Relaxed surfaces of ThNbGe (P4/nmm)

Miller indices refer to the conventional cell with roughly a = 4.1 Å, c = 7.9 Å. A slab's termination, or an adsorbate's site, needn't be the most stable one. Unless it was free, the lattice is the bulk crystal's, which may come from another functional.

A (001) slab (2 Ge, 2 Nb and 2 Th atoms), relaxed in RPBE:
6
Lattice="4.1117 0 0 0 4.1117 0 0 0 21.4918" pbc="T T F"
Th 1.028 1.028 7.945
Ge 3.084 3.084 8.871
Nb 3.084 1.028 10.746
Nb 1.028 3.084 10.746
Ge 1.028 1.028 12.621
Th 3.084 3.084 13.547

A (001) slab with C added as an adsorbate (1 C, 4 Ge, 4 Nb and 4 Th atoms), relaxed in RPBE with the first 8 atoms held:
13
Lattice="4.1117 4.1117 0 -4.1117 4.1117 0 0 0 21.4918" pbc="T T F"
Th 1.028 1.028 6.695
Th 1.028 5.14 6.695
Ge -1.028 3.084 7.621
Ge 3.084 3.084 7.621
Nb -1.028 1.028 9.496
Nb -3.084 3.084 9.496
Nb 1.028 3.084 9.496
Nb -1.028 5.14 9.496
Ge 0.952 1.028 11.274
Ge 1.038 5.14 11.393
Th -1.135 3.224 12.458
Th -1.135 7.055 12.458
C -2.435 5.14 13.139

A (001) slab with C added as an adsorbate (1 C, 4 Ge, 4 Nb and 4 Th atoms), relaxed in RPBE with the first 8 atoms held:
13
Lattice="4.1117 4.1117 0 -4.1117 4.1117 0 0 0 21.4918" pbc="T T F"
Th 1.028 1.028 6.695
Th 1.028 5.14 6.695
Ge -1.028 3.084 7.621
Ge 3.084 3.084 7.621
Nb -1.028 1.028 9.496
Nb -3.084 3.084 9.496
Nb 1.028 3.084 9.496
Nb -1.028 5.14 9.496
Ge 0.979 5.091 11.258
Ge 1.043 1.043 11.393
Th 3.122 3.122 12.438
Th -1.161 2.951 12.475
C 1.322 5.434 13.165
